Relaxed structures from a DFT study of the reaction O-H* + ZrCl4 → O-ZrCl3* + HCl (first ligand exchange) on Si(100)-(2×1), with one OH and one H on each dimer, and every OH on the same side of the row

They can include metastable forms, forms that only their symmetry keeps from distorting, and reference structures, such as a clean host or a free molecule. Many lattices were held, and may come from another functional. Learned potentials proposed many of the starting structures, and made any amorphous part.

A slab (4 Cl, 24 H, 4 O, 56 Si and 1 Zr atoms), relaxed in r2SCAN+rVV10 with the first 32 atoms held:
89
Lattice="10.8715 0 0 0 10.8715 0 0 0 27.5" pbc="T T F"
H 0.806 0.806 6.006
H 6.239 0.804 6
H 1.912 1.912 6.006
H 7.35 1.914 6
H 3.524 3.524 6.006
H 8.957 3.522 6
H 4.63 4.63 6.006
H 10.068 4.632 6
H 0.804 6.239 6
H 6.242 6.242 6.006
H 7.348 7.348 6.006
H 1.914 7.35 6
H 3.522 8.957 6
H 8.959 8.959 6.006
H 4.632 10.068 6
H 10.066 10.066 6.006
Si 0 0 6.928
Si 5.436 0 6.928
Si 2.718 2.718 6.928
Si 8.154 2.718 6.928
Si 0 5.436 6.928
Si 5.436 5.436 6.928
Si 2.718 8.154 6.928
Si 8.154 8.154 6.928
Si 4.077 1.359 8.287
Si 9.513 1.359 8.287
Si 1.359 4.077 8.287
Si 6.795 4.077 8.287
Si 4.077 6.795 8.287
Si 9.513 6.795 8.287
Si 1.359 9.513 8.287
Si 6.795 9.513 8.287
Si 8.132 0.021 9.642
Si 5.471 2.695 9.639
Si 10.85 2.742 9.64
Si 8.168 5.413 9.646
Si 2.693 5.459 9.638
Si 0.02 8.145 9.647
Si 5.413 8.178 9.641
Si 2.737 10.841 9.642
Si 1.349 1.349 10.912
Si 4.085 4.079 10.9
Si 6.785 6.796 10.926
Si 9.513 9.528 10.936
Si 6.808 1.36 11.08
Si 9.51 4.074 11.075
Si 1.361 6.802 11.07
Si 4.077 9.505 11.08
Si 2.764 2.675 12.191
Si 5.411 5.444 12.246
Si 8.174 8.131 12.236
Si 10.856 0.031 12.271
Si 8.175 2.709 12.489
Si 0.006 5.437 12.454
Si 2.715 8.147 12.485
Si 5.448 10.863 12.463
Si 1.455 3.97 13.611
Si 4.024 1.405 13.721
Si 6.715 4.139 13.684
Si 9.466 6.856 13.741
Si 6.876 9.429 13.692
Si 1.286 9.593 13.706
Si 9.593 1.321 13.821
Si 4.122 6.717 13.778
Si 2.234 0.478 14.938
Si 4.965 3.194 14.927
Si 3.199 4.844 14.907
Si 7.624 5.936 14.887
Si 10.38 8.673 14.935
Si 0.592 2.265 14.973
Si 5.933 7.672 14.953
Si 8.633 10.347 14.959
H 2.607 0.037 16.308
H 5.389 2.856 16.312
H 7.924 5.505 16.298
H 10.766 8.341 16.336
O 0.444 2.912 16.477
O 2.538 5.051 16.469
O 5.469 8.085 16.486
O 8.019 10.609 16.484
H 6.005 8.747 16.939
H 9.375 5.414 17.024
H 8.587 0.152 17.141
H 2.964 5.677 17.081
Cl 10.353 5.791 17.801
Zr 1.357 3.667 18.066
Cl 3.206 2.213 18.153
Cl 2.271 5.551 19.334
Cl 10.83 2.741 19.716

A slab (4 Cl, 24 H, 4 O, 56 Si and 1 Zr atoms), relaxed in r2SCAN+rVV10 with the first 32 atoms held:
89
Lattice="10.8715 0 0 0 10.8715 0 0 0 27.5" pbc="T T F"
H 0.806 0.806 6.005
H 6.239 0.804 6
H 1.912 1.912 6.005
H 7.35 1.914 6
H 3.524 3.524 6.005
H 8.957 3.522 6
H 4.63 4.63 6.005
H 10.068 4.632 6
H 0.804 6.239 6
H 6.242 6.242 6.005
H 7.348 7.348 6.005
H 1.914 7.35 6
H 3.522 8.957 6
H 8.959 8.959 6.005
H 4.632 10.068 6
H 10.066 10.066 6.005
Si 0 0 6.928
Si 5.436 0 6.928
Si 2.718 2.718 6.928
Si 8.154 2.718 6.928
Si 0 5.436 6.928
Si 5.436 5.436 6.928
Si 2.718 8.154 6.928
Si 8.154 8.154 6.928
Si 4.077 1.359 8.287
Si 9.513 1.359 8.287
Si 1.359 4.077 8.287
Si 6.795 4.077 8.287
Si 4.077 6.795 8.287
Si 9.513 6.795 8.287
Si 1.359 9.513 8.287
Si 6.795 9.513 8.287
Si 8.126 0.021 9.64
Si 5.454 2.7 9.645
Si 10.85 2.743 9.64
Si 8.174 5.412 9.643
Si 2.693 5.457 9.642
Si 0.027 8.13 9.64
Si 5.416 8.179 9.64
Si 2.74 10.849 9.644
Si 1.36 1.365 10.917
Si 4.068 4.078 10.925
Si 6.792 6.796 10.918
Si 9.512 9.51 10.907
Si 6.788 1.355 11.075
Si 9.513 4.075 11.076
Si 1.365 6.796 11.079
Si 4.085 9.515 11.078
Si 10.866 0 12.219
Si 2.735 2.695 12.25
Si 5.427 5.443 12.238
Si 8.183 8.128 12.231
Si 5.437 0 12.489
Si 8.147 2.712 12.464
Si 0.007 5.432 12.471
Si 2.735 8.155 12.474
Si 9.575 1.286 13.715
Si 1.432 3.999 13.707
Si 6.716 4.145 13.694
Si 9.461 6.848 13.739
Si 6.89 9.425 13.697
Si 1.293 9.591 13.682
Si 4.012 1.417 13.766
Si 4.147 6.726 13.758
Si 2.18 0.503 14.931
Si 0.484 2.219 14.933
Si 4.947 3.231 14.941
Si 7.68 5.882 14.947
Si 6.007 7.619 14.923
Si 10.425 8.637 14.929
Si 8.695 10.321 14.912
Si 3.208 4.907 14.955
H 2.444 0.108 16.341
H 5.339 2.932 16.346
H 8.017 5.411 16.313
H 0.009 8.309 16.305
O 10.802 2.585 16.454
O 2.629 5.222 16.483
O 5.626 8.147 16.511
H 4.796 8.655 16.523
O 8.164 10.688 16.489
H 8.677 0.475 16.983
H 0.489 3.145 17.006
Cl 5.12 0.116 17.133
H 3.258 5.498 17.157
Cl 8.436 7.824 17.76
Zr 6.807 9.536 18.104
Cl 7.952 0.193 19.493
Cl 5.471 8.521 19.743

A slab (4 Cl, 24 H, 4 O, 56 Si and 1 Zr atoms), relaxed in r2SCAN+rVV10 with the first 32 atoms held:
89
Lattice="10.8715 0 0 0 10.8715 0 0 0 27.5" pbc="T T F"
H 0.806 0.806 6.005
H 6.239 0.804 6
H 1.912 1.912 6.005
H 7.35 1.914 6
H 3.524 3.524 6.005
H 8.957 3.522 6
H 4.63 4.63 6.005
H 10.068 4.632 6
H 0.804 6.239 6
H 6.242 6.242 6.005
H 7.348 7.348 6.005
H 1.914 7.35 6
H 3.522 8.957 6
H 8.959 8.959 6.005
H 4.632 10.068 6
H 10.066 10.066 6.005
Si 0 0 6.928
Si 5.436 0 6.928
Si 2.718 2.718 6.928
Si 8.154 2.718 6.928
Si 0 5.436 6.928
Si 5.436 5.436 6.928
Si 2.718 8.154 6.928
Si 8.154 8.154 6.928
Si 4.077 1.359 8.287
Si 9.513 1.359 8.287
Si 1.359 4.077 8.287
Si 6.795 4.077 8.287
Si 4.077 6.795 8.287
Si 9.513 6.795 8.287
Si 1.359 9.513 8.287
Si 6.795 9.513 8.287
Si 8.126 0.021 9.637
Si 5.451 2.701 9.647
Si 10.85 2.74 9.638
Si 8.17 5.416 9.644
Si 2.698 5.458 9.639
Si 0.028 8.129 9.64
Si 5.415 8.178 9.643
Si 2.743 10.847 9.644
Si 1.361 1.362 10.914
Si 4.069 4.084 10.93
Si 6.788 6.797 10.927
Si 9.509 9.509 10.905
Si 6.78 1.344 11.072
Si 9.511 4.073 11.069
Si 1.377 6.8 11.075
Si 4.087 9.515 11.083
Si 2.727 2.701 12.244
Si 8.169 8.146 12.236
Si 0.005 10.859 12.214
Si 5.428 5.445 12.256
Si 8.141 2.7 12.449
Si 0.019 5.428 12.448
Si 5.431 -0.001 12.503
Si 2.743 8.156 12.485
Si 9.576 1.279 13.688
Si 1.424 4 13.704
Si 6.715 4.115 13.696
Si 9.481 6.851 13.696
Si 6.883 9.435 13.737
Si 1.301 9.59 13.697
Si 3.997 1.428 13.762
Si 4.152 6.734 13.785
Si 2.168 0.519 14.938
Si 0.462 2.218 14.92
Si 7.716 5.865 14.88
Si 6.048 7.59 14.931
Si 10.425 8.621 14.921
Si 8.721 10.322 14.906
Si 4.928 3.235 14.951
Si 3.192 4.918 14.956
H 8.04 5.51 16.295
H 10.819 8.273 16.313
H 2.423 0.153 16.357
O 10.736 2.557 16.434
H 5.313 2.929 16.357
O 2.587 5.234 16.472
O 8.276 10.693 16.508
Cl 5.236 10.802 16.464
O 5.906 7.919 16.615
H 8.803 0.49 16.972
H 0.412 3.092 17.02
H 3.13 5.727 17.095
H 6.272 7.175 17.121
Zr 6.717 9.712 18.012
Cl 8.427 8.032 18.235
Cl 7.535 0.631 19.323
Cl 5.167 8.885 19.576

A slab (4 Cl, 24 H, 4 O, 56 Si and 1 Zr atoms), relaxed in r2SCAN+rVV10 with the first 32 atoms held:
89
Lattice="10.8715 0 0 0 10.8715 0 0 0 27.5" pbc="T T F"
H 0.806 0.806 6.005
H 6.239 0.804 6
H 1.912 1.912 6.005
H 7.35 1.914 6
H 3.524 3.524 6.005
H 8.957 3.522 6
H 4.63 4.63 6.005
H 10.068 4.632 6
H 0.804 6.239 6
H 6.242 6.242 6.005
H 7.348 7.348 6.005
H 1.914 7.35 6
H 3.522 8.957 6
H 8.959 8.959 6.005
H 4.632 10.068 6
H 10.066 10.066 6.005
Si 0 0 6.928
Si 5.436 0 6.928
Si 2.718 2.718 6.928
Si 8.154 2.718 6.928
Si 0 5.436 6.928
Si 5.436 5.436 6.928
Si 2.718 8.154 6.928
Si 8.154 8.154 6.928
Si 4.077 1.359 8.287
Si 9.513 1.359 8.287
Si 1.359 4.077 8.287
Si 6.795 4.077 8.287
Si 4.077 6.795 8.287
Si 9.513 6.795 8.287
Si 1.359 9.513 8.287
Si 6.795 9.513 8.287
Si 8.134 0.028 9.644
Si 5.471 2.701 9.64
Si 10.844 2.738 9.642
Si 8.165 5.406 9.644
Si 2.697 5.462 9.64
Si 0.024 8.145 9.643
Si 5.412 8.173 9.642
Si 2.733 10.84 9.64
Si 1.336 1.337 10.914
Si 4.096 4.091 10.908
Si 6.778 6.781 10.923
Si 9.521 9.532 10.928
Si 6.813 1.375 11.084
Si 9.496 4.061 11.078
Si 1.363 6.807 11.07
Si 4.073 9.507 11.075
Si 2.758 2.674 12.164
Si 8.178 8.126 12.197
Si 10.851 0.021 12.299
Si 5.423 5.44 12.283
Si 5.449 0.001 12.441
Si 10.86 5.437 12.43
Si 8.161 2.716 12.531
Si 2.719 8.153 12.491
Si 1.449 3.98 13.571
Si 6.876 9.421 13.635
Si 4.027 1.422 13.691
Si 9.45 6.853 13.706
Si 1.293 9.582 13.74
Si 6.727 4.16 13.766
Si 4.124 6.736 13.791
Si 9.559 1.288 13.858
Si 2.263 0.493 14.932
Si 0.599 2.238 14.892
Si 4.918 3.212 14.933
Si 3.164 4.867 14.892
Si 7.647 5.982 14.942
Si 5.948 7.701 14.942
Si 10.384 8.623 14.936
Si 8.615 10.265 14.968
H 2.665 0.169 16.329
H 5.204 2.833 16.347
H 10.733 8.221 16.33
O 2.383 5.01 16.378
H 8.028 5.695 16.352
O 0.43 2.936 16.464
O 5.549 8.217 16.464
O 7.931 10.365 16.484
H 1.044 3.7 16.589
H 6.144 8.894 16.816
Cl 8.182 2.859 16.926
H 2.853 5.364 17.142
H 8.549 10.547 17.206
Cl 10.807 0.244 17.907
Zr 10.052 2.477 18.297
Cl 0.464 4.278 19.145
Cl 8.897 2.003 20.286

A slab (4 Cl, 24 H, 4 O, 56 Si and 1 Zr atoms), relaxed in r2SCAN+rVV10 with the first 32 atoms held:
89
Lattice="10.8715 0 0 0 10.8715 0 0 0 27.5" pbc="T T F"
H 0.806 0.806 6.006
H 6.239 0.804 6
H 1.912 1.912 6.006
H 7.35 1.914 6
H 3.524 3.524 6.006
H 8.957 3.522 6
H 4.63 4.63 6.006
H 10.068 4.632 6
H 0.804 6.239 6
H 6.242 6.242 6.006
H 7.348 7.348 6.006
H 1.914 7.35 6
H 3.522 8.957 6
H 8.959 8.959 6.006
H 4.632 10.068 6
H 10.066 10.066 6.006
Si 0 0 6.928
Si 5.436 0 6.928
Si 2.718 2.718 6.928
Si 8.154 2.718 6.928
Si 0 5.436 6.928
Si 5.436 5.436 6.928
Si 2.718 8.154 6.928
Si 8.154 8.154 6.928
Si 4.077 1.359 8.287
Si 9.513 1.359 8.287
Si 1.359 4.077 8.287
Si 6.795 4.077 8.287
Si 4.077 6.795 8.287
Si 9.513 6.795 8.287
Si 1.359 9.513 8.287
Si 6.795 9.513 8.287
Si 8.13 0.021 9.643
Si 5.464 2.693 9.64
Si 10.853 2.744 9.64
Si 8.177 5.414 9.644
Si 2.691 5.457 9.64
Si 0.017 8.137 9.646
Si 5.415 8.179 9.639
Si 2.739 10.849 9.643
Si 1.358 1.362 10.918
Si 4.077 4.073 10.905
Si 6.798 6.803 10.915
Si 9.504 9.515 10.929
Si 6.802 1.36 11.08
Si 9.522 4.08 11.077
Si 1.352 6.791 11.074
Si 4.079 9.512 11.075
Si 10.866 0.01 12.239
Si 2.748 2.694 12.232
Si 5.435 5.434 12.211
Si 8.169 8.134 12.253
Si 8.174 2.719 12.473
Si 0.001 5.437 12.49
Si 2.711 8.15 12.46
Si 5.444 10.867 12.472
Si 4.027 1.414 13.739
Si 1.457 3.992 13.699
Si 6.732 4.158 13.677
Si 4.143 6.721 13.701
Si 6.866 9.437 13.715
Si 1.284 9.583 13.695
Si 9.588 1.294 13.758
Si 9.448 6.855 13.768
Si 2.247 0.45 14.948
Si 0.575 2.188 14.929
Si 4.994 3.204 14.925
Si 3.267 4.892 14.904
Si 7.616 5.94 14.931
Si 5.913 7.651 14.932
Si 10.384 8.67 14.941
Si 8.648 10.348 14.955
H 5.454 2.877 16.299
H 7.88 5.541 16.34
H 10.776 8.373 16.347
H 2.585 10.853 16.316
O 5.331 7.997 16.448
O 0.2 2.715 16.518
H 10.238 3.214 16.537
O 2.749 5.275 16.481
O 8.081 10.671 16.485
H 3.264 5.94 16.964
H 5.88 8.542 17.022
Cl 10.567 5.563 17.124
H 8.716 0.076 17.154
Cl 3.018 2.413 17.751
Zr 1.393 4.128 18.099
Cl 2.537 5.665 19.48
Cl 0.063 3.119 19.745

A slab (24 H, 4 O and 56 Si atoms), relaxed in r2SCAN+rVV10 with the first 32 atoms held:
84
Lattice="10.8715 0 0 0 10.8715 0 0 0 27.5" pbc="T T F"
H 0.806 0.806 6.006
H 6.239 0.804 6
H 1.912 1.912 6.006
H 7.35 1.914 6
H 3.524 3.524 6.006
H 8.957 3.522 6
H 4.63 4.63 6.006
H 10.068 4.632 6
H 0.804 6.239 6
H 6.242 6.242 6.006
H 7.348 7.348 6.006
H 1.914 7.35 6
H 3.522 8.957 6
H 8.959 8.959 6.006
H 4.632 10.068 6
H 10.066 10.066 6.006
Si 0 0 6.928
Si 5.436 0 6.928
Si 2.718 2.718 6.928
Si 8.154 2.718 6.928
Si 0 5.436 6.928
Si 5.436 5.436 6.928
Si 2.718 8.154 6.928
Si 8.154 8.154 6.928
Si 4.077 1.359 8.287
Si 9.513 1.359 8.287
Si 1.359 4.077 8.287
Si 6.795 4.077 8.287
Si 4.077 6.795 8.287
Si 9.513 6.795 8.287
Si 1.359 9.513 8.287
Si 6.795 9.513 8.287
Si 8.13 0.023 9.642
Si 5.457 2.696 9.642
Si 10.849 2.741 9.642
Si 8.176 5.414 9.642
Si 2.695 5.459 9.642
Si 0.022 8.132 9.642
Si 5.413 8.177 9.642
Si 2.74 10.85 9.642
Si 1.358 1.359 10.918
Si 4.075 4.077 10.918
Si 6.793 6.795 10.918
Si 9.51 9.511 10.917
Si 6.794 1.36 11.077
Si 9.513 4.078 11.077
Si 1.359 6.796 11.077
Si 4.077 9.513 11.078
Si 2.726 2.709 12.237
Si 5.443 5.426 12.235
Si 8.161 8.143 12.237
Si 0.009 10.859 12.232
Si 8.157 2.715 12.472
Si 0.004 5.433 12.475
Si 2.722 8.151 12.475
Si 5.439 10.869 12.475
Si 9.584 1.277 13.709
Si 4.012 1.425 13.727
Si 1.43 3.997 13.718
Si 6.73 4.142 13.722
Si 4.148 6.714 13.715
Si 9.449 6.86 13.725
Si 6.866 9.433 13.718
Si 1.295 9.579 13.724
Si 2.217 0.502 14.935
Si 0.491 2.204 14.935
Si 4.937 3.221 14.935
Si 3.215 4.924 14.941
Si 7.654 5.936 14.933
Si 5.932 7.641 14.94
Si 10.372 8.657 14.934
Si 8.651 10.362 14.938
H 2.579 0.131 16.337
H 5.305 2.858 16.337
H 8.02 5.566 16.334
H 10.738 8.292 16.336
O 10.822 2.58 16.467
O 2.689 5.31 16.475
O 5.401 8.023 16.473
O 8.126 10.755 16.47
H 8.673 0.514 16.952
H 0.513 3.174 16.976
H 3.243 5.927 16.965
H 5.944 8.652 16.961

A slab (3 Cl, 23 H, 4 O, 56 Si and 1 Zr atoms), relaxed in r2SCAN+rVV10 with the first 32 atoms held:
87
Lattice="10.8715 0 0 0 10.8715 0 0 0 27.5" pbc="T T F"
H 0.806 0.806 6.005
H 6.239 0.804 6
H 1.912 1.912 6.005
H 7.35 1.914 6
H 3.524 3.524 6.005
H 8.957 3.522 6
H 4.63 4.63 6.005
H 10.068 4.632 6
H 0.804 6.239 6
H 6.242 6.242 6.005
H 7.348 7.348 6.005
H 1.914 7.35 6
H 3.522 8.957 6
H 8.959 8.959 6.005
H 4.632 10.068 6
H 10.066 10.066 6.005
Si 0 0 6.928
Si 5.436 0 6.928
Si 2.718 2.718 6.928
Si 8.154 2.718 6.928
Si 0 5.436 6.928
Si 5.436 5.436 6.928
Si 2.718 8.154 6.928
Si 8.154 8.154 6.928
Si 4.077 1.359 8.287
Si 9.513 1.359 8.287
Si 1.359 4.077 8.287
Si 6.795 4.077 8.287
Si 4.077 6.795 8.287
Si 9.513 6.795 8.287
Si 1.359 9.513 8.287
Si 6.795 9.513 8.287
Si 8.132 0.024 9.644
Si 5.47 2.696 9.637
Si 10.846 2.741 9.641
Si 8.164 5.414 9.645
Si 2.695 5.461 9.639
Si 0.021 8.143 9.643
Si 5.412 8.175 9.644
Si 2.738 10.839 9.641
Si 1.348 1.344 10.908
Si 4.094 4.085 10.901
Si 6.782 6.793 10.931
Si 9.514 9.524 10.93
Si 6.802 1.362 11.081
Si 9.5 4.072 11.075
Si 1.361 6.806 11.07
Si 4.076 9.505 11.084
Si 2.766 2.676 12.174
Si 8.173 8.133 12.231
Si 10.861 0.016 12.268
Si 5.42 5.436 12.265
Si 10.865 5.445 12.442
Si 8.154 2.717 12.498
Si 2.716 8.148 12.493
Si 5.447 10.863 12.467
Si 1.453 3.981 13.578
Si 4.021 1.416 13.713
Si 6.719 4.152 13.736
Si 9.451 6.854 13.735
Si 6.874 9.422 13.692
Si 1.286 9.586 13.728
Si 9.574 1.302 13.791
Si 4.129 6.722 13.784
Si 2.227 0.501 14.929
Si 0.569 2.258 14.896
Si 4.938 3.198 14.948
Si 3.181 4.854 14.9
Si 10.373 8.654 14.944
Si 7.653 5.938 14.954
Si 5.946 7.663 14.967
Si 8.632 10.337 14.96
H 2.584 0.16 16.337
H 5.304 2.833 16.343
H 8.029 5.563 16.349
H 10.744 8.292 16.344
O 0.373 2.912 16.405
O 2.515 5.093 16.463
O 5.462 8.121 16.482
O 8.017 10.621 16.481
H 2.434 6.006 16.773
H 6.025 8.759 16.937
H 8.584 0.176 17.132
Zr 1.088 3.803 17.96
Cl 0.487 6.089 18.386
Cl 3.144 2.821 18.573
Cl 10.549 2.824 19.574

A slab (3 Cl, 23 H, 4 O, 56 Si and 1 Zr atoms), relaxed in r2SCAN+rVV10 with the first 32 atoms held:
87
Lattice="10.8715 0 0 0 10.8715 0 0 0 27.5" pbc="T T F"
H 0.806 0.806 6.005
H 6.239 0.804 6
H 1.912 1.912 6.005
H 7.35 1.914 6
H 3.524 3.524 6.005
H 8.957 3.522 6
H 4.63 4.63 6.005
H 10.068 4.632 6
H 0.804 6.239 6
H 6.242 6.242 6.005
H 7.348 7.348 6.005
H 1.914 7.35 6
H 3.522 8.957 6
H 8.959 8.959 6.005
H 4.632 10.068 6
H 10.066 10.066 6.005
Si 0 0 6.928
Si 5.436 0 6.928
Si 2.718 2.718 6.928
Si 8.154 2.718 6.928
Si 0 5.436 6.928
Si 5.436 5.436 6.928
Si 2.718 8.154 6.928
Si 8.154 8.154 6.928
Si 4.077 1.359 8.287
Si 9.513 1.359 8.287
Si 1.359 4.077 8.287
Si 6.795 4.077 8.287
Si 4.077 6.795 8.287
Si 9.513 6.795 8.287
Si 1.359 9.513 8.287
Si 6.795 9.513 8.287
Si 8.13 0.025 9.641
Si 5.459 2.706 9.644
Si 10.849 2.739 9.643
Si 8.174 5.402 9.639
Si 2.696 5.46 9.644
Si 0.032 8.135 9.64
Si 5.411 8.176 9.64
Si 2.729 10.849 9.644
Si 1.345 1.353 10.928
Si 4.078 4.087 10.927
Si 6.784 6.778 10.906
Si 9.526 9.522 10.908
Si 6.799 1.371 11.075
Si 9.511 4.07 11.081
Si 1.367 6.8 11.082
Si 4.068 9.508 11.072
Si 2.74 2.693 12.224
Si 8.194 8.109 12.179
Si 10.851 0.009 12.268
Si 5.427 5.449 12.267
Si 5.43 0.004 12.444
Si 8.158 2.715 12.496
Si 0.01 5.43 12.463
Si 2.723 8.156 12.496
Si 6.895 9.424 13.59
Si 4.014 1.414 13.732
Si 1.443 3.989 13.677
Si 6.725 4.155 13.729
Si 9.458 6.854 13.715
Si 1.286 9.592 13.729
Si 9.566 1.295 13.794
Si 4.141 6.735 13.794
Si 2.207 0.512 14.946
Si 4.947 3.208 14.941
Si 7.676 5.932 14.948
Si 6.014 7.685 14.895
Si 10.376 8.646 14.933
Si 8.621 10.304 14.918
Si 0.513 2.245 14.964
Si 3.203 4.884 14.954
H 2.569 0.133 16.341
H 5.309 2.845 16.344
H 8.037 5.553 16.34
H 10.722 8.281 16.338
O 7.98 10.48 16.436
O 0.073 2.735 16.48
O 2.587 5.148 16.482
O 5.747 8.316 16.47
H 4.873 8.714 16.617
H 0.644 3.393 16.894
H 3.206 5.374 17.184
Zr 7.064 9.744 17.962
Cl 4.768 10.449 18.22
Cl 8.023 7.656 18.512
Cl 7.928 0.184 19.702

A slab (3 Cl, 23 H, 4 O, 56 Si and 1 Zr atoms), relaxed in r2SCAN+rVV10 with the first 32 atoms held:
87
Lattice="10.8715 0 0 0 10.8715 0 0 0 27.5" pbc="T T F"
H 0.806 0.806 6.005
H 6.239 0.804 6
H 1.912 1.912 6.005
H 7.35 1.914 6
H 3.524 3.524 6.005
H 8.957 3.522 6
H 4.63 4.63 6.005
H 10.068 4.632 6
H 0.804 6.239 6
H 6.242 6.242 6.005
H 7.348 7.348 6.005
H 1.914 7.35 6
H 3.522 8.957 6
H 8.959 8.959 6.005
H 4.632 10.068 6
H 10.066 10.066 6.005
Si 0 0 6.928
Si 5.436 0 6.928
Si 2.718 2.718 6.928
Si 8.154 2.718 6.928
Si 0 5.436 6.928
Si 5.436 5.436 6.928
Si 2.718 8.154 6.928
Si 8.154 8.154 6.928
Si 4.077 1.359 8.287
Si 9.513 1.359 8.287
Si 1.359 4.077 8.287
Si 6.795 4.077 8.287
Si 4.077 6.795 8.287
Si 9.513 6.795 8.287
Si 1.359 9.513 8.287
Si 6.795 9.513 8.287
Si 8.127 0.026 9.639
Si 5.458 2.708 9.645
Si 10.85 2.738 9.642
Si 8.172 5.404 9.64
Si 2.698 5.458 9.643
Si 0.03 8.136 9.639
Si 5.411 8.177 9.64
Si 2.731 10.847 9.644
Si 1.347 1.352 10.926
Si 4.08 4.089 10.932
Si 6.781 6.78 10.91
Si 9.52 9.523 10.906
Si 6.794 1.368 11.075
Si 9.508 4.066 11.076
Si 1.372 6.803 11.076
Si 4.07 9.509 11.075
Si 2.744 2.688 12.225
Si 8.185 8.116 12.185
Si 10.848 0.008 12.26
Si 5.424 5.456 12.276
Si 0.014 5.428 12.446
Si 5.426 0.008 12.456
Si 8.154 2.709 12.491
Si 2.729 8.155 12.496
Si 6.896 9.438 13.611
Si 1.441 3.99 13.662
Si 6.722 4.144 13.724
Si 9.468 6.851 13.697
Si 1.289 9.593 13.714
Si 9.566 1.293 13.787
Si 4.009 1.413 13.751
Si 4.144 6.748 13.813
Si 2.186 0.512 14.944
Si 4.939 3.219 14.945
Si 3.191 4.89 14.946
Si 7.686 5.924 14.915
Si 6.041 7.686 14.902
Si 10.391 8.634 14.917
Si 8.648 10.293 14.92
Si 0.506 2.253 14.952
H 2.494 0.123 16.344
H 8.032 5.6 16.332
H 10.728 8.268 16.324
H 5.311 2.886 16.351
O 0.067 2.748 16.467
O 2.544 5.133 16.467
O 5.906 8.271 16.51
O 8.058 10.447 16.457
H 0.64 3.412 16.87
H 3.14 5.372 17.183
H 5.967 7.569 17.181
Cl 4.819 0.143 17.796
Zr 6.937 9.996 17.956
Cl 7.217 7.895 19.107
Cl 7.902 0.481 19.606

A slab (3 Cl, 23 H, 4 O, 56 Si and 1 Zr atoms), relaxed in r2SCAN+rVV10 with the first 32 atoms held:
87
Lattice="10.8715 0 0 0 10.8715 0 0 0 27.5" pbc="T T F"
H 0.806 0.806 6.006
H 6.239 0.804 6
H 1.912 1.912 6.006
H 7.35 1.914 6
H 3.524 3.524 6.006
H 8.957 3.522 6
H 4.63 4.63 6.006
H 10.068 4.632 6
H 0.804 6.239 6
H 6.242 6.242 6.006
H 7.348 7.348 6.006
H 1.914 7.35 6
H 3.522 8.957 6
H 8.959 8.959 6.006
H 4.632 10.068 6
H 10.066 10.066 6.006
Si 0 0 6.928
Si 5.436 0 6.928
Si 2.718 2.718 6.928
Si 8.154 2.718 6.928
Si 0 5.436 6.928
Si 5.436 5.436 6.928
Si 2.718 8.154 6.928
Si 8.154 8.154 6.928
Si 4.077 1.359 8.287
Si 9.513 1.359 8.287
Si 1.359 4.077 8.287
Si 6.795 4.077 8.287
Si 4.077 6.795 8.287
Si 9.513 6.795 8.287
Si 1.359 9.513 8.287
Si 6.795 9.513 8.287
Si 8.133 0.023 9.644
Si 5.471 2.696 9.637
Si 10.847 2.741 9.641
Si 8.166 5.413 9.645
Si 2.695 5.461 9.64
Si 0.022 8.144 9.644
Si 5.413 8.175 9.643
Si 2.738 10.839 9.641
Si 1.349 1.344 10.909
Si 4.095 4.085 10.901
Si 6.785 6.794 10.928
Si 9.517 9.525 10.93
Si 6.805 1.363 11.081
Si 9.503 4.073 11.075
Si 1.363 6.806 11.071
Si 4.076 9.505 11.082
Si 2.766 2.677 12.175
Si 8.177 8.132 12.228
Si 10.864 0.017 12.271
Si 5.424 5.438 12.262
Si 10.868 5.444 12.444
Si 8.16 2.717 12.497
Si 2.718 8.148 12.492
Si 5.449 10.864 12.463
Si 1.456 3.981 13.583
Si 4.024 1.416 13.709
Si 6.724 4.154 13.73
Si 9.453 6.854 13.734
Si 6.876 9.422 13.685
Si 1.289 9.586 13.729
Si 9.579 1.305 13.796
Si 4.135 6.723 13.781
Si 2.234 0.499 14.929
Si 0.577 2.257 14.904
Si 4.948 3.196 14.941
Si 3.195 4.853 14.896
Si 10.374 8.655 14.943
Si 7.655 5.94 14.951
Si 5.951 7.667 14.965
Si 8.633 10.336 14.955
H 2.594 0.155 16.335
H 5.323 2.83 16.333
H 8.03 5.563 16.346
H 10.742 8.294 16.343
O 0.395 2.901 16.42
O 2.548 5.094 16.467
O 5.473 8.132 16.479
O 8.011 10.613 16.474
H 2.371 6.01 16.732
H 6.03 8.784 16.921
H 8.579 0.154 17.133
Zr 1.155 3.791 17.955
Cl 0.531 6.079 18.37
Cl 3.211 2.781 18.52
Cl 10.657 2.841 19.62
